Relaxed structures: InAs/Al0.75Ga0.25Sb on AlAs0.25Sb0.75(001)

Each layer is strained to the substrate's lattice, and an alloy is one quasirandom cell.

Bulk Al0.75Ga0.25Sb, strained in its (001) plane (12 Al, 4 Ga and 16 Sb atoms), relaxed in r2SCAN+rVV10:
32
Lattice="8.5419 0 0 0 8.5419 0 0 0 12.523" pbc="T T T"
Al 4.274 0.002 0.782
Al 8.539 0.002 0.778
Ga 4.274 4.268 0.778
Al 8.539 4.269 0.775
Sb 2.137 0.002 2.348
Sb 2.144 4.269 2.34
Sb 6.397 4.271 2.343
Sb 6.405 0 2.352
Al 2.142 2.138 3.917
Al 6.4 2.137 3.918
Al 2.142 6.405 3.918
Al 6.4 6.404 3.918
Sb 0 2.137 5.476
Sb 4.271 2.136 5.497
Sb 4.273 6.406 5.501
Sb 8.54 6.405 5.48
Al 8.54 0.003 7.046
Al 8.54 4.268 7.045
Ga 4.274 0.003 7.051
Ga 4.274 4.268 7.05
Sb 2.145 0 8.604
Sb 6.397 0.007 8.613
Sb 2.143 4.271 8.6
Sb 6.399 4.264 8.61
Al 2.143 2.139 10.167
Ga 6.398 2.138 10.17
Al 2.143 6.404 10.171
Al 6.398 6.403 10.174
Sb 4.278 2.142 11.739
Sb 8.535 2.136 11.723
Sb 0 6.406 11.733
Sb 4.27 6.4 11.749

A superlattice of the two layers (19 Al, 24 As, 5 Ga, 24 In and 24 Sb atoms), relaxed in r2SCAN:
96
Lattice="8.5418 0 0 0 8.5418 0 0 0 37.1925" pbc="T T T"
In 0.001 0 0.762
In 4.271 0 0.767
In 0.001 4.271 0.765
In 4.271 4.271 0.767
As 2.134 0 2.302
As 6.408 0 2.301
As 2.135 4.271 2.303
As 6.407 4.271 2.302
In 2.135 2.135 3.84
In 6.407 2.135 3.84
In 2.135 6.406 3.84
In 6.407 6.406 3.84
As 0 2.135 5.375
As 4.271 2.135 5.374
As 0 6.406 5.375
As 4.271 6.406 5.374
In 0 0 6.911
In 4.271 0 6.91
In 0 4.271 6.911
In 4.271 4.271 6.91
As 2.136 0 8.446
As 6.406 0 8.446
As 2.136 4.271 8.446
As 6.406 4.271 8.446
In 2.136 2.135 9.981
In 6.407 2.135 9.981
In 2.136 6.406 9.981
In 6.407 6.406 9.981
As 0 2.135 11.517
As 4.271 2.135 11.517
As 0 6.406 11.517
As 4.271 6.406 11.517
In 0 0 13.053
In 4.271 0 13.053
In 0 4.271 13.052
In 4.271 4.271 13.053
As 2.136 0 14.589
As 6.406 0 14.589
As 2.135 4.271 14.588
As 6.407 4.271 14.588
In 2.136 2.137 16.123
In 6.406 2.137 16.123
In 2.136 6.405 16.124
In 6.406 6.405 16.124
As 0 2.135 17.68
As 4.271 2.139 17.678
As 0 6.407 17.68
As 4.271 6.404 17.677
Al 0 0 18.991
Al 4.271 0 18.989
Al 0 4.271 18.987
Ga 4.271 4.271 19.009
Sb 2.138 -0.001 20.555
Sb 6.404 0 20.555
Sb 2.136 4.272 20.555
Sb 6.405 4.271 20.554
Al 2.142 2.135 22.119
Al 6.4 2.135 22.119
Al 2.141 6.407 22.123
Al 6.4 6.407 22.121
Sb 0 2.137 23.676
Sb 4.271 2.135 23.698
Sb 4.273 6.407 23.702
Sb 8.539 6.405 23.682
Al 8.54 0.003 25.247
Al 8.54 4.268 25.245
Ga 4.274 0.003 25.252
Ga 4.274 4.268 25.251
Sb 2.144 0 26.805
Sb 6.398 0.006 26.814
Sb 2.141 4.272 26.801
Sb 6.4 4.266 26.81
Al 2.142 2.139 28.367
Ga 6.396 2.139 28.369
Al 2.143 6.404 28.371
Al 6.397 6.404 28.375
Sb 4.276 2.141 29.939
Sb 8.534 2.135 29.92
Sb 0 6.407 29.93
Sb 4.27 6.4 29.949
Al 4.274 0.002 31.505
Al 8.539 0.003 31.496
Ga 4.273 4.267 31.501
Al 8.538 4.268 31.493
Sb 2.134 0.003 33.065
Sb 6.408 0 33.071
Sb 2.14 4.268 33.056
Sb 6.401 4.27 33.061
Al 2.138 2.138 34.634
Al 6.404 2.138 34.636
Al 2.138 6.404 34.63
Al 6.404 6.404 34.635
Sb 0.001 2.138 36.181
Sb 4.271 2.136 36.187
Sb 0.001 6.403 36.18
Sb 4.27 6.406 36.186
